Relaxed structures: amorphous Si50Ge20Se30

A learned potential made each cell by melting and quenching, and DFT then relaxed it at 0 K.

A cell of the glass, with its volume free (20 Ge, 30 Se and 50 Si atoms), relaxed in r2SCAN+rVV10:
100
Lattice="13.365 0 0 0 13.365 0 0 0 13.365" pbc="T T T"
Si 9.496 10.185 0.219
Ge 2.105 1.98 0.351
Si 7.223 9.461 0.358
Si 0.646 5.692 0.452
Ge 6.613 7.134 0.607
Se 3.912 3.759 0.653
Si 8.63 0.845 0.77
Ge 4.184 7.18 1.179
Si 3.653 9.463 1.223
Si 10.043 2.565 1.52
Ge 13.188 10.454 1.71
Si 5.626 12.776 1.729
Ge 5.75 10.44 1.949
Ge 10.943 9.269 1.996
Se 10.777 6.856 2.134
Se 1.719 0.58 2.225
Se 7.554 0.183 2.667
Si 1.91 9.822 2.725
Se 11.829 2.191 2.902
Se 8.664 3.76 2.878
Si 0.84 5.857 2.893
Se 7.083 6.673 2.971
Si 4.093 3.972 3.087
Si 3.757 13.3 3.091
Si 4.853 6.259 3.316
Se 12.705 12.012 3.496
Se 1.874 4.036 3.836
Si 1.726 7.849 3.935
Si 12.148 6.429 3.959
Se 9.993 9.782 4.163
Se 6.68 10.326 4.172
Ge 2.889 11.382 4.345
Si 10.259 3.091 4.366
Se 4.556 1.58 4.466
Si 12.079 10.312 4.942
Ge 3.854 7.704 5.046
Si 13.148 8.172 5.266
Si 11.162 4.911 5.47
Ge 4.752 9.988 5.468
Se 8.747 13.127 5.587
Se 7.206 3.141 6.04
Si 9.197 1.939 6.111
Si 1.945 12.253 6.36
Se 0.007 0.175 6.473
Ge 3.826 0.517 6.498
Se 9.511 6.152 6.519
Se 12.979 4.087 6.663
Si 12.037 11.657 6.872
Se 2.697 2.485 7.244
Se 3.025 7.073 7.232
Si 9.862 12.203 7.335
Si 7.895 4.758 7.451
Se 12.811 7.992 7.643
Se 9.239 9.995 7.647
Se 5.843 0.472 7.813
Se 6.051 5.927 7.937
Ge 5.26 10.031 8.065
Si 1.69 10.853 8.223
Si 10.012 2.286 8.353
Si 3.129 9.031 8.473
Si 12.147 3.268 8.672
Si 12.843 11.08 8.992
Si 5.061 12.199 9.144
Si 2.309 1.379 9.176
Si 9.923 0.131 9.264
Si 0.218 6.505 9.398
Se 8.583 3.812 9.457
Si 2.756 12.438 9.509
Se 2.04 5.103 9.668
Ge 9.841 6.247 9.662
Si 0.15 1.774 9.865
Si 6.548 8.945 9.854
Si 8.702 9.988 9.899
Ge 12.184 13.188 9.992
Si 11.939 5.062 10.159
Ge 6.079 6.611 10.328
Se 3.845 2.272 10.63
Si 2.805 8.518 10.76
Si 8.649 12.254 10.777
Si 3.608 6.324 10.945
Si 0.544 8.15 11.028
Si 12.404 9.884 10.968
Si 6.356 12.233 11.093
Si 10.171 9.172 11.542
Si 5.957 10.074 11.827
Ge 2.357 12.024 11.842
Se 9.878 6.923 12.136
Ge 7.56 5.592 12.207
Si 3.466 0.758 12.312
Ge 0.001 2.135 12.296
Si 3.664 10.065 12.326
Si 12.492 4.345 12.439
Ge 11.963 13.313 12.436
Ge 0.043 11.39 12.721
Se 7.208 2.089 12.823
Ge 5.669 0.262 12.879
Se 10.316 3.751 12.94
Si 9.69 12.489 12.922
Si 2.937 5.712 13.147
Se 0.105 7.856 13.275

A cell of the glass, with its volume free (20 Ge, 30 Se and 50 Si atoms), relaxed in r2SCAN+rVV10:
100
Lattice="13.3929 0 0 0 13.3929 0 0 0 13.3929" pbc="T T T"
Ge 2.802 3.851 0.002
Ge 6.783 7.245 0.064
Si 8.118 1.284 0.228
Si 7.655 4.944 0.377
Ge 6.34 2.864 0.51
Se 4.439 10.4 0.499
Si 8.959 10.657 0.719
Si 7.501 12.505 0.688
Si 12.073 12.942 1.211
Si 1.192 9.498 1.251
Si 11.429 5.278 1.444
Se 1.014 13.216 1.385
Si 12.234 9.034 1.481
Si 2.18 7.348 1.563
Si 12.897 3.425 1.71
Si 7.663 8.901 1.672
Si 9.419 2.114 1.917
Si 9.303 4.453 1.953
Si 10.911 10.981 2.015
Si 11.621 1.547 2.305
Ge 3.457 4.003 2.349
Se 4.325 7.028 2.519
Ge 5.79 10.187 2.474
Si 5.172 2.406 2.564
Se 4.628 0.153 2.745
Si 12.04 7.069 2.845
Si 6.604 12.347 2.807
Si 1.24 4.051 3.227
Si 0.862 6.384 3.24
Se 1.775 10.647 3.227
Ge 8.582 8.55 3.91
Ge 8.486 1.467 3.984
Si 4.751 8.763 4.025
Si 9.51 4.74 4.235
Ge 9.813 10.777 4.206
Si 6.489 2.626 4.458
Si 8.146 12.601 4.542
Se 11.872 1.11 4.553
Ge 10.404 6.949 4.692
Si 2.546 9.154 4.811
Si 10.208 2.603 5.074
Se 7.4 4.709 5.211
Se 1.465 7.199 5.306
Se 0.706 3.453 5.431
Se 6.596 8.316 5.362
Se 11.779 9.84 5.378
Se 4.237 4.471 5.64
Se 3.403 0.831 6.014
Si 5.679 1.256 6.145
Si 2.695 2.984 6.367
Se 6.929 12.718 6.506
Si 2.303 10.142 6.947
Ge 10.44 6.322 7.099
Se 0.992 12.008 7.105
Se 9.991 2.709 7.337
Si 12.368 10.924 7.287
Ge 11.963 4.372 7.435
Se 4.487 10.5 7.46
Se 10.998 12.764 7.478
Ge 8.43 4.766 7.757
Si 4.747 4.159 7.92
Se 6.241 2.366 8.055
Se 5.298 6.353 8.249
Se 1.549 8.509 8.372
Se 8.939 9.992 8.352
Se 2.666 3.522 8.616
Si 12.81 9.226 8.948
Se 11.421 7.415 9.086
Si 9.954 11.812 9.253
Se 13.111 1.724 9.521
Si 4.379 11.107 9.661
Se 3.525 13.226 9.731
Si 12.097 3.802 9.776
Se 8.247 13.204 10.071
Se 9.794 3.491 10.529
Si 5.62 6.149 10.514
Ge 8.143 9.312 10.527
Se 5.817 3.857 10.668
Ge 6.499 11.161 10.696
Ge 3.244 9.327 10.921
Se 1.297 6.447 11.061
Ge 7.761 6.995 11.129
Si 12.956 9.815 11.24
Si 11.252 11.429 11.163
Si 13.037 4.928 11.585
Si 0.118 1.097 11.72
Ge 9.514 1.179 11.72
Si 9.226 5.326 11.972
Ge 3.997 0.3 12.09
Si 9.806 9.888 12.129
Ge 4.523 7.514 12.162
Si 4.572 2.714 12.317
Si 1.576 10.481 12.39
Si 11.549 13.385 12.363
Si 1.709 12.905 12.568
Si 11.338 6.112 12.65
Si 11.587 8.444 12.655
Si 5.642 12.002 12.767
Ge 0.49 3.149 12.942
Si 2.641 6.198 12.931

A cell of the glass, with its volume free (20 Ge, 30 Se and 50 Si atoms), relaxed in r2SCAN+rVV10:
100
Lattice="13.3314 0 0 0 13.3314 0 0 0 13.3314" pbc="T T T"
Se 11.326 12.567 0.088
Ge 11.733 8.525 0.625
Se 8.106 1.263 0.71
Si 6.73 6.003 0.674
Si 5.938 2.019 0.941
Se 12.481 6.242 1.002
Si 5.316 11.904 1.416
Si 3.919 10.071 1.563
Se 2.144 3.008 1.867
Si 6.049 4.148 1.861
Se 1.7 10.434 1.892
Ge 1.274 12.822 1.945
Si 8.464 9.352 1.957
Si 12.173 13.165 2.147
Se 2.506 6.624 2.419
Se 12.024 2.121 2.459
Ge 6.993 7.537 2.519
Si 7.196 11.198 2.5
Si 4.991 0.606 2.563
Ge 3.853 4.631 2.74
Se 12.194 9.385 2.789
Ge 8.29 13.31 2.796
Si 2.715 1.043 3.15
Ge 5.029 8.759 3.322
Se 7.651 3.939 3.48
Ge 10.063 10.074 3.586
Se 10.931 5.434 3.842
Ge 10.476 12.538 3.799
Se 6.517 0.686 4.286
Si 7.45 6.057 4.36
Se 6.539 10.335 4.532
Si 12.715 2.073 4.656
Si 2.333 6.644 4.782
Si 3.783 4.853 5.097
Si 1.613 1.568 5.191
Se 2.796 10.571 5.211
Si 12.217 4.296 5.333
Ge 9.516 6.563 5.438
Si 3.716 8.476 5.353
Si 10.04 8.873 5.611
Ge 11.288 0.499 5.856
Ge 5.769 5.737 6.007
Se 12.347 8.961 5.976
Si 0.699 5.519 6.129
Se 9.45 2.103 6.286
Ge 2.225 3.595 6.339
Se 4.444 1.1 6.564
Si 2.394 0.223 6.953
Si 10.871 3.71 7.145
Si 5.114 7.768 7.152
Si 2.697 11.268 7.37
Si 8.905 9.502 7.549
Se 8.147 11.712 7.591
Ge 9.788 5.714 7.738
Ge 6.953 1.897 7.812
Si 6.296 4.292 7.811
Si 12.41 10.348 7.798
Si 11.791 12.643 7.984
Si 0.194 6.274 8.324
Si 7.158 8.091 8.368
Si 1.217 9.983 8.638
Ge 2.44 3.217 8.718
Se 4.629 11.326 8.652
Se 11.999 2.764 8.897
Si 7.716 5.816 8.892
Si 11.394 6.997 9.01
Si 3.863 7.09 9.023
Si 10.743 9.299 9.004
Si 1.925 0.885 9.132
Si 9.743 12.413 9.127
Ge 4.359 4.704 9.229
Si 1.66 7.767 9.335
Si 0.425 4.199 9.46
Ge 8.543 2.648 9.618
Si 13.213 13.185 9.858
Si 3.716 12.992 10.023
Se 5.447 1.163 10.46
Se 7.018 9.031 10.466
Si 0.836 11.143 10.59
Se 10.119 10.766 10.682
Se 9.262 0.636 10.751
Si 7.717 4.579 10.948
Ge 4.818 8.322 10.962
Se 11.241 6.084 11.111
Si 5.406 4.468 11.347
Si 0.589 3.843 11.821
Ge 1.589 7.876 11.814
Se 12.974 9.423 11.819
Ge 2.728 11.814 11.811
Si 12.717 0.547 12.087
Si 13.321 6.089 12.226
Si 4.716 2.434 12.281
Se 12.02 2.703 12.468
Si 4.312 10.146 12.567
Se 6.17 11.566 12.606
Se 4.799 6.344 12.692
Si 2.378 2.45 12.819
Se 8.634 5.423 12.891
Si 1.563 0.245 12.999
Se 9.439 8.943 13.305

A cell of the glass, with its volume free (20 Ge, 30 Se and 50 Si atoms), relaxed in r2SCAN+rVV10:
100
Lattice="13.2938 0 0 0 13.2938 0 0 0 13.2938" pbc="T T T"
Si 1.911 7.375 0.032
Se 5.626 7.024 0.12
Se 2.327 5.085 0.228
Ge 0.176 10.673 0.239
Se 0.547 1.624 0.266
Se 7.327 3.184 0.322
Se 9.726 7.618 0.353
Si 4.548 10.525 0.525
Se 10.594 12.902 0.558
Se 12.366 5.092 0.845
Si 3.866 8.312 0.835
Se 3.212 12.341 0.99
Se 0.632 8.612 1.503
Se 7.789 12.381 2.173
Se 7.396 8.829 2.29
Si 6.116 10.744 2.327
Se 9.846 3.094 2.37
Se 13.106 11.591 2.528
Si 11.581 4.493 2.908
Si 2.054 11.845 2.935
Si 3.685 8.197 3.169
Se 5.753 2.305 3.379
Se 0.268 3.528 3.605
Se 6.262 5.561 3.609
Se 2.195 6.536 3.602
Si 7.367 0.732 3.715
Si 5.931 7.783 3.717
Se 2.178 0.638 3.918
Se 11.338 0.534 4.038
Se 10.646 6.267 4.011
Si 9.435 1.755 4.188
Se 10.647 9.713 4.208
Si 3.085 10.205 4.238
Si 5.331 11.006 4.598
Si 6.512 9.165 5.431
Si 6.115 2.954 5.615
Si 5.206 5.131 5.649
Ge 6.672 12.804 5.609
Si 0.835 4.085 5.778
Ge 2.712 5.783 5.824
Ge 8.84 9.792 5.82
Si 12.223 10.303 5.817
Si 10.037 5.094 5.911
Ge 1.447 9.815 5.97
Si 2.932 0.438 6.073
Ge 8.657 3.054 6.085
Ge 11.352 12.659 6.124
Ge 8.869 12.113 6.613
Si 5.181 1.07 6.653
Si 12.13 4.693 6.917
Ge 1.44 2.047 6.989
Si 6.424 6.339 7.247
Si 1.844 7.688 7.224
Si 2.222 11.762 7.208
Se 5.429 8.431 7.316
Si 8.804 6.406 7.396
Si 12.741 0.804 7.573
Si 9.391 8.623 7.774
Ge 11.742 9.01 7.849
Ge 12.958 6.804 7.892
Se 4.267 11.404 8.208
Si 9.484 2.191 8.26
Si 11.75 2.811 8.35
Se 2.983 4.673 8.698
Si 8.937 13.222 8.693
Si 0.574 12.392 8.787
Ge 5.396 1.39 9.003
Se 7.847 9.667 9.14
Si 1.891 2.735 9.33
Si 5.961 5.678 9.415
Ge 2.648 8.221 9.547
Si 12.371 10.685 9.47
Si 9.13 5.57 9.566
Si 6.322 3.424 9.881
Si 8.631 3.371 10.047
Se 7.015 13.13 9.954
Si 13.107 5.922 10.136
Ge 10.477 12.024 10.105
Si 3.889 6.217 10.23
Ge 13.064 3.486 10.289
Ge 3.319 10.572 10.275
Si 3.4 1.213 10.381
Si 1.976 12.627 10.63
Si 10.959 6.319 10.756
Se 7.494 6.574 10.863
Si 9.204 10.17 10.908
Ge 0.924 7.771 11.201
Si 12.617 9.543 11.543
Si 10.565 8.432 11.645
Se 5.291 10.691 11.649
Si 11.608 13.186 11.844
Ge 11.903 2.253 12.122
Si 5.611 3.447 12.104
Ge 9.456 3.397 12.374
Si 4.3 5.433 12.416
Se 4.152 1.705 12.498
Si 0.568 12.867 12.494
Se 8.133 10.515 12.842
Si 10.466 5.559 12.903
Ge 8.256 13.031 12.974

A cell of the glass, with its volume free (20 Ge, 30 Se and 50 Si atoms), relaxed in r2SCAN+rVV10:
100
Lattice="13.2985 0 0 0 13.2985 0 0 0 13.2985" pbc="T T T"
Se 4.948 0.208 0.132
Se 6.268 7.116 0.386
Se 5.614 3.79 0.457
Se 1.52 2.469 0.677
Se 10.339 3.465 0.663
Se 8.234 12.29 0.77
Si 10.858 8.904 1.124
Se 12.265 7.018 1.23
Si 10.323 13.092 1.344
Si 0.218 12.29 1.359
Si 5.489 1.904 1.641
Ge 2.049 10.764 1.556
Si 1.197 7.579 1.759
Si 3.646 12.56 1.791
Si 11.541 11.179 1.89
Ge 7.267 5.646 2.093
Se 2.759 5.942 2.064
Si 2.445 1.16 2.356
Se 5.514 9.73 2.401
Se 9.221 8.048 2.556
Se 7.395 1.742 2.873
Si 7.427 12.731 2.88
Se 12.889 4.176 3.224
Si 0.562 0.358 3.297
Se 10.401 1.116 3.337
Si 5.281 11.833 3.268
Se 4.056 2.274 3.442
Si 1.193 9.236 3.426
Si 12.453 2.057 3.998
Si 6.023 6.512 4.187
Si 10.699 7.419 4.229
Si 11.15 11.222 4.231
Ge 3.559 6.182 4.406
Si 6.083 8.839 4.436
Si 8.886 11.813 4.511
Se 9.47 3.963 4.569
Ge 12.315 9.131 4.588
Si 11.412 5.221 4.695
Ge 2.559 8.353 5.172
Se 1.122 12.514 5.177
Ge 2.613 4.08 5.522
Se 4.644 11.915 5.489
Ge 7.92 9.884 5.566
Si 4.459 9.614 5.867
Si 9.203 7.893 5.977
Si 12.25 12.276 6.013
Ge 7.356 6.34 6.244
Si 12.345 2.337 6.378
Ge 8.575 13.288 6.421
Se 4.943 3.624 6.71
Si 8.561 4.304 6.659
Ge 12.28 4.678 6.91
Si 12.671 8.745 6.945
Si 10.864 0.648 7.022
Ge 7.4 2.169 7.022
Si 1.403 7.67 7.157
Ge 1.397 5.288 7.414
Se 0.969 1.729 7.62
Si 7.814 11.266 7.582
Si 10.538 8.348 7.812
Si 13.011 10.874 7.778
Si 4.939 9.089 8.12
Si 10.28 4.68 8.233
Si 6.217 7.036 8.248
Se 1.911 11.437 8.174
Si 4.966 4.985 8.574
Ge 9.68 10.361 8.767
Ge 2.933 8.078 9.044
Si 5.998 11.095 9.108
Se 4.908 13.258 9.058
Si 6.588 1.564 9.22
Si 11.292 0.378 9.288
Si 9.981 6.694 9.307
Si 2.843 5.619 9.407
Si 11.622 11.438 9.543
Si 13.211 1.617 9.668
Si 7.812 7.23 9.968
Si 2.014 10.112 10.032
Se 6.057 3.656 10.189
Ge 10.314 3.544 10.31
Se 13.192 7.266 10.64
Si 8.525 9.384 10.596
Se 12.744 3.599 10.708
Si 9.917 1.306 10.851
Se 1.331 0.422 11.023
Se 7.747 0.637 10.983
Se 6.745 10.62 11.265
Si 11.067 6.833 11.376
Se 3.559 11.03 11.38
Si 0.39 9.346 11.488
Se 2.807 5.24 11.644
Ge 3.979 8.534 11.689
Se 11.985 10.896 11.772
Ge 3.941 3.016 11.962
Si 9.935 4.909 12.236
Ge 8.12 6.619 12.311
Si 9.76 8.472 12.365
Si 0.211 0.782 13.031
Ge 11.098 1.353 12.965
Ge 1.992 8.882 13.232

A cell of the glass, with its volume free (20 Ge, 30 Se and 50 Si atoms), relaxed in r2SCAN+rVV10:
100
Lattice="13.437 0 0 0 13.437 0 0 0 13.437" pbc="T T T"
Si 6.169 4.32 0.045
Se 7.628 11.53 0.068
Se 10.224 0.323 0.336
Si 9.199 2.355 0.745
Si 0.491 2.782 0.69
Ge 2.489 4.051 0.667
Si 1.121 0.515 0.761
Ge 13.388 6.981 0.899
Ge 12.363 9.158 0.96
Ge 3.477 0.068 1.15
Ge 10.598 4.267 1.291
Si 8.706 7.665 1.34
Ge 4.02 11.063 1.369
Si 6.357 10.686 1.748
Si 4.785 7.099 1.991
Si 6.69 8.414 2.201
Si 5.671 4.9 2.297
Si 13.285 12.799 2.304
Si 12.675 3.773 2.44
Si 10.454 8.795 2.417
Si 0.249 10.521 2.439
Si 10.949 13.09 2.423
Si 9.316 5.762 2.611
Si 3.741 3.633 2.711
Si 8.257 2.326 2.942
Si 4.233 1.317 3.051
Ge 13.17 6.032 3.117
Ge 2.529 10.128 3.074
Si 10.515 10.921 3.391
Si 6.51 0.774 3.619
Si 7.61 4.542 3.684
Si 3.332 7.888 3.707
Si 6.836 11.838 3.718
Si 10.995 6.912 3.82
Ge 10.262 1.403 4.044
Ge 0.372 0.45 4.334
Si 12.452 2.413 4.315
Se 7.192 8.041 4.41
Se 12.505 10.118 4.386
Si 1.708 6.264 4.516
Si 2.768 0.422 4.707
Se 2.624 4.149 4.664
Si 3.086 11.547 4.926
Si 8.86 11.498 4.919
Si 5.071 8.555 5.169
Ge 5.321 10.931 5.35
Ge 8.998 0.266 5.825
Se 6.73 1.132 5.865
Si 7.772 5.092 6.067
Si 11.016 6.476 6.134
Se 12.569 12.697 6.096
Se 3.537 1.419 6.623
Si 12.706 2.926 6.562
Se 1.938 10.594 6.641
Se 9.061 10.191 6.755
Ge 1.12 6.33 6.924
Se 8.905 6.891 6.997
Se 8.957 3.378 7.058
Se 5.682 5.224 7.104
Si 11.023 4.334 7.177
Si 5.015 7.434 7.196
Se 12.618 7.774 7.194
Si 13.142 0.86 7.587
Ge 5.75 10.922 7.788
Si 0.481 4.227 8.092
Se 9.071 0.149 8.224
Si 2.003 0.837 8.186
Si 2.929 7.232 8.255
Si 3.356 10.799 8.435
Si 8.118 11.535 8.375
Se 6.457 8.672 8.525
Se 11.955 4.738 9.251
Se 5.598 2.393 9.438
Si 1.773 2.71 9.549
Se 2.244 9.044 9.511
Se 12.08 0.529 9.583
Se 2.899 12.689 9.616
Si 3.449 5.882 10.102
Si 3.844 3.567 10.302
Se 9.048 10.817 10.315
Ge 5.14 9.606 10.683
Si 0.24 1.49 10.93
Se 8.41 4.408 10.92
Se 1.331 5.96 11.091
Ge 6.601 0.875 11.195
Ge 5.076 7.159 11.301
Ge 10.88 7.664 11.321
Ge 7.394 9.805 11.801
Si 7.052 5.955 12.016
Se 0.769 13.039 12.157
Se 12.572 2.92 12.288
Se 11.719 9.85 12.271
Ge 8.595 7.744 12.434
Se 4.339 1.014 12.484
Si 7.665 2.802 12.459
Si 4.174 3.363 12.605
Se 3.231 9.813 12.902
Se 11.653 5.854 13.043
Si 1.954 6.249 13.275
Si 3.849 7.575 13.337
